Relaxed structures: Fd-3m CoAl2O4(100) on Cmc21 SrBi2Ta2O9(100)

1 cell of CoAl2O4(100) on 1 of SrBi2Ta2O9(100), with [01-1] along [001]; the film is strained by −3.0% and −3.3% in the plane and +3.4% along its normal. The learned potential PET-MAD placed the film on the substrate, for up to three pairs of terminations. DFT then relaxed up to 6 Å on each side of the interface, with the rest of the substrate held and the rest of the film rigid, and the same atoms of each slab alone.

The interface (18 Al, 8 Bi, 9 Co, 72 O, 4 Sr and 8 Ta atoms), relaxed in r2SCAN+rVV10:
119
Lattice="5.518 0 0 0 5.5331 0 0 0 57.6" pbc="T T F"
O 1.394 0.342 6.853
O 4.155 5.213 6.853
Bi 5.297 0.95 7.963
Bi 2.537 4.596 7.951
O 2.872 0.779 9.264
O 0.115 4.758 9.264
O 4.294 2.709 11.003
O 1.533 2.82 11.009
Ta 2.834 1.353 11.065
Ta 0.074 4.178 11.063
O 1.445 0.042 11.523
O 4.205 5.49 11.524
Sr 0.034 1.392 13.141
O 2.891 1.611 13.141
O 0.132 3.922 13.141
Sr 2.792 4.141 13.141
O 1.41 0.084 14.854
O 4.169 5.449 14.854
Ta 2.833 1.373 15.242
O 4.364 2.648 15.242
O 1.605 2.885 15.242
Ta 0.073 4.16 15.242
O 2.911 1.032 17.091
O 0.152 4.501 17.091
Bi 5.305 1.216 18.085
Bi 2.546 4.317 18.085
O 4.055 2.712 19.297
O 1.296 2.821 19.297
O 1.296 0.055 19.362
O 4.055 5.478 19.362
Bi 2.546 1.55 20.574
Bi 5.305 3.983 20.574
O 0.152 1.734 21.568
O 2.911 3.799 21.568
O 1.605 0.118 23.417
Ta 0.073 1.393 23.416
Ta 2.833 4.14 23.416
O 4.364 5.415 23.417
O 4.169 2.682 23.805
O 1.41 2.851 23.805
O 0.132 1.156 25.518
Sr 2.792 1.375 25.518
Sr 0.034 4.158 25.518
O 2.891 4.378 25.518
O 4.171 2.695 27.243
O 1.415 2.844 27.249
O 1.588 0.092 27.587
Ta 0.088 1.363 27.601
Ta 2.847 4.126 27.63
O 4.343 5.426 27.585
O 0.087 1.695 29.434
O 2.861 3.931 29.507
Bi 0.099 3.822 30.254
Bi 2.862 1.413 30.48
O 1.547 5.441 31.375
O 4.177 5.439 31.376
O 1.533 2.879 31.654
O 4.189 2.879 31.655
Al 2.86 4.222 31.689
Co 0.104 0.13 32.671
O 2.861 4.079 33.513
O 2.86 1.608 33.569
Al 1.497 2.796 33.687
Al 4.224 2.795 33.688
O 0.101 4.082 33.807
O 0.102 1.581 33.859
Co 2.86 0.094 34.7
O 1.352 2.846 35.613
O 4.369 2.845 35.613
Al 0.104 1.46 35.794
Al 0.1 4.226 35.764
O 1.36 0.069 35.933
O 4.361 0.075 35.933
Co 2.861 2.837 36.813
O 0.117 1.333 37.704
O 0.086 4.338 37.704
Al 1.481 0.069 37.866
Al 4.239 0.069 37.865
O 2.877 1.334 38.027
O 2.844 4.338 38.027
Co 0.1 2.836 38.906
O 1.598 0.086 39.791
O 4.12 0.053 39.791
Al 2.859 1.452 39.951
Al 2.86 4.219 39.952
O 4.12 2.819 40.113
O 1.598 2.852 40.112
Co 0.099 0.07 40.997
O 2.845 1.571 41.876
O 2.876 4.099 41.876
Al 1.48 2.836 42.036
Al 4.24 2.836 42.037
O 0.085 1.571 42.199
O 0.118 4.1 42.198
Co 2.859 0.069 43.077
O 1.361 2.82 43.962
O 4.357 2.852 43.962
Al 0.101 1.452 44.123
Al 0.1 4.219 44.123
O 1.361 0.052 44.284
O 4.357 0.086 44.284
Co 2.86 2.904 45.157
O 0.111 1.335 46.051
O 0.097 4.337 46.059
Al 1.468 0.044 46.203
Al 4.229 0.079 46.202
O 2.795 1.347 46.294
O 2.846 4.368 46.392
Co 0.287 2.839 47.248
O 4.134 0.185 48.047
Al 2.822 1.535 48.111
O 1.635 0.122 48.349
O 4.18 2.754 48.37
O 1.731 2.926 48.542
Al 2.979 4.31 48.496
Co 5.467 0.234 49.529
Al 4.798 2.936 50.053
O 3.998 4.432 50.187
O 5.458 1.608 50.776

The strained slab of Fd-3m CoAl2O4(100) alone (18 Al, 9 Co and 36 O atoms), relaxed in r2SCAN+rVV10:
63
Lattice="5.518 0 0 0 5.5331 0 0 0 33.6" pbc="T T F"
O 4.087 5.481 7.061
O 1.252 3.953 7.601
Al 2.716 4.831 7.748
Co 5.497 5.415 8.229
O 2.763 1.71 9.223
Al 1.378 2.937 9.289
O 2.926 4.151 9.407
O 0.032 1.591 9.453
Al 4.151 2.796 9.669
O 5.502 4.11 9.733
Co 2.863 0.251 10.519
O 1.326 2.818 11.376
O 4.344 2.772 11.486
Al 0.122 1.433 11.57
Al 0.09 4.206 11.585
O 1.366 0.061 11.73
O 4.355 0.071 11.746
Co 2.786 2.83 12.629
O 0.119 1.33 13.511
O 0.087 4.336 13.511
Al 1.482 0.067 13.672
Al 4.241 0.066 13.671
O 2.878 1.331 13.833
O 2.846 4.335 13.834
Co 0.102 2.833 14.712
O 1.6 0.083 15.597
O 4.121 0.051 15.597
Al 2.86 1.45 15.758
Al 2.861 4.216 15.758
O 1.599 2.85 15.919
O 4.122 2.816 15.919
Co 0.1 0.067 16.803
O 2.846 1.569 17.682
O 2.878 4.097 17.682
Al 1.482 2.833 17.843
Al 4.241 2.833 17.844
O 0.087 1.569 18.005
O 0.119 4.098 18.005
Co 2.861 0.067 18.884
O 1.362 2.817 19.768
O 4.359 2.85 19.769
Al 0.102 1.45 19.93
Al 0.101 4.216 19.929
O 1.363 0.05 20.09
O 4.358 0.083 20.09
Co 2.862 2.902 20.964
O 0.113 1.333 21.857
O 0.098 4.335 21.866
Al 1.47 0.042 22.01
Al 4.231 0.077 22.008
O 2.796 1.344 22.101
O 2.848 4.365 22.198
Co 0.289 2.837 23.054
O 4.135 0.182 23.854
Al 2.824 1.533 23.918
O 1.637 0.12 24.155
O 4.181 2.752 24.176
O 1.733 2.923 24.348
Al 2.981 4.307 24.302
Co 5.468 0.231 25.336
Al 4.799 2.934 25.859
O 3.999 4.429 25.994
O 5.459 1.606 26.583

The interface (18 Al, 8 Bi, 9 Co, 72 O, 4 Sr and 8 Ta atoms), relaxed in r2SCAN+rVV10:
119
Lattice="5.518 0 0 0 5.5331 0 0 0 57.6" pbc="T T F"
O 1.394 0.342 6.854
O 4.155 5.213 6.854
Bi 5.297 0.95 7.963
Bi 2.537 4.596 7.951
O 2.872 0.779 9.264
O 0.115 4.758 9.264
O 4.294 2.709 11.004
O 1.533 2.82 11.01
Ta 2.834 1.353 11.066
Ta 0.074 4.178 11.064
O 1.445 0.042 11.524
O 4.205 5.49 11.525
Sr 0.034 1.392 13.142
O 2.891 1.611 13.142
O 0.132 3.922 13.142
Sr 2.792 4.141 13.142
O 1.41 0.084 14.854
O 4.169 5.449 14.854
Ta 2.833 1.373 15.243
O 4.364 2.648 15.242
O 1.605 2.885 15.242
Ta 0.073 4.16 15.243
O 2.911 1.032 17.091
O 0.152 4.501 17.091
Bi 5.305 1.216 18.086
Bi 2.546 4.317 18.086
O 4.055 2.712 19.298
O 1.296 2.821 19.298
O 1.296 0.055 19.363
O 4.055 5.478 19.363
Bi 2.546 1.55 20.574
Bi 5.305 3.983 20.574
O 0.152 1.734 21.569
O 2.911 3.799 21.569
O 1.605 0.118 23.418
Ta 0.073 1.393 23.417
Ta 2.833 4.14 23.417
O 4.364 5.415 23.418
O 4.169 2.682 23.806
O 1.41 2.851 23.806
O 0.132 1.156 25.519
Sr 2.792 1.375 25.519
Sr 0.034 4.158 25.519
O 2.891 4.378 25.519
O 4.163 2.684 27.249
O 1.407 2.855 27.249
O 1.607 0.109 27.586
Ta 0.088 1.362 27.603
Ta 2.845 4.127 27.63
O 4.362 5.409 27.59
O 0.093 1.694 29.434
O 2.85 3.933 29.508
Bi 0.083 3.823 30.254
Bi 2.84 1.414 30.479
O 1.53 5.441 31.375
O 4.16 5.441 31.374
O 1.518 2.881 31.654
O 4.174 2.88 31.654
Al 2.846 4.223 31.687
Co 0.085 0.132 32.67
O 2.846 4.08 33.512
O 2.846 1.609 33.567
Al 1.482 2.797 33.686
Al 4.21 2.796 33.686
O 0.086 4.084 33.805
O 0.087 1.582 33.858
Co 2.846 0.095 34.699
O 1.337 2.848 35.612
O 4.354 2.847 35.612
Al 0.089 1.461 35.793
Al 0.085 4.227 35.763
O 1.345 0.07 35.932
O 4.346 0.076 35.931
Co 2.846 2.838 36.812
O 0.103 1.334 37.703
O 0.071 4.339 37.703
Al 1.466 0.071 37.864
Al 4.225 0.07 37.863
O 2.862 1.335 38.025
O 2.829 4.339 38.026
Co 0.086 2.837 38.904
O 1.583 0.087 39.789
O 4.105 0.054 39.789
Al 2.844 1.454 39.95
Al 2.845 4.22 39.95
O 4.105 2.82 40.111
O 1.583 2.854 40.111
Co 0.084 0.071 40.995
O 2.83 1.573 41.874
O 2.862 4.101 41.874
Al 1.466 2.837 42.035
Al 4.225 2.837 42.036
O 0.07 1.573 42.197
O 0.103 4.102 42.197
Co 2.845 0.071 43.076
O 1.346 2.821 43.96
O 4.343 2.854 43.961
Al 0.086 1.453 44.122
Al 0.085 4.22 44.121
O 1.346 0.054 44.282
O 4.342 0.087 44.282
Co 2.847 2.768 45.157
O 0.09 4.336 46.048
O 0.089 1.334 46.058
Al 1.454 0.091 46.201
Al 4.215 0.064 46.201
O 2.78 4.325 46.295
O 2.831 1.303 46.39
Co 0.273 2.833 47.246
O 4.12 5.488 48.046
Al 2.809 4.137 48.111
O 1.623 0.014 48.352
O 4.165 2.918 48.369
Al 2.966 1.363 48.496
O 1.716 2.745 48.541
Co 5.454 5.441 49.53
Al 4.789 2.738 50.05
O 3.99 1.242 50.187
O 5.445 4.067 50.776

The strained slab of Fd-3m CoAl2O4(100) alone (18 Al, 9 Co and 36 O atoms), relaxed in r2SCAN+rVV10:
63
Lattice="5.518 0 0 0 5.5331 0 0 0 33.6" pbc="T T F"
O 4.072 5.482 7.061
O 1.237 3.953 7.6
Al 2.701 4.832 7.748
Co 5.482 5.415 8.229
O 2.747 1.71 9.223
Al 1.362 2.937 9.289
O 2.91 4.151 9.408
O 0.017 1.591 9.453
Al 4.134 2.796 9.668
O 5.486 4.11 9.733
Co 2.847 0.251 10.518
O 1.309 2.818 11.376
O 4.328 2.772 11.485
Al 0.106 1.433 11.569
Al 0.075 4.206 11.585
O 1.349 0.061 11.729
O 4.339 0.071 11.744
Co 2.77 2.831 12.628
O 0.103 1.331 13.51
O 0.071 4.336 13.51
Al 1.467 0.067 13.672
Al 4.225 0.067 13.67
O 2.863 1.332 13.832
O 2.83 4.336 13.833
Co 0.086 2.834 14.711
O 1.584 0.084 15.597
O 4.106 0.051 15.596
Al 2.845 1.45 15.757
Al 2.846 4.217 15.758
O 4.106 2.817 15.918
O 1.584 2.85 15.918
Co 0.085 0.068 16.802
O 2.83 1.57 17.681
O 2.862 4.097 17.681
Al 1.466 2.834 17.842
Al 4.226 2.834 17.843
O 0.071 1.569 18.004
O 0.104 4.098 18.004
Co 2.845 0.067 18.883
O 1.347 2.818 19.768
O 4.343 2.85 19.768
Al 0.087 1.45 19.929
Al 0.086 4.217 19.928
O 1.347 0.05 20.09
O 4.343 0.084 20.089
Co 2.847 2.765 20.964
O 0.089 1.33 21.866
O 0.091 4.332 21.855
Al 1.455 0.088 22.008
Al 4.216 0.061 22.009
O 2.781 4.321 22.102
O 2.831 1.3 22.197
Co 0.274 2.83 23.053
Al 2.809 4.134 23.919
O 4.121 5.484 23.853
O 1.623 0.011 24.16
O 4.165 2.914 24.177
Al 2.966 1.36 24.304
O 1.716 2.742 24.348
Co 5.455 5.438 25.337
Al 4.79 2.734 25.857
O 3.99 1.238 25.994
O 5.445 4.063 26.584
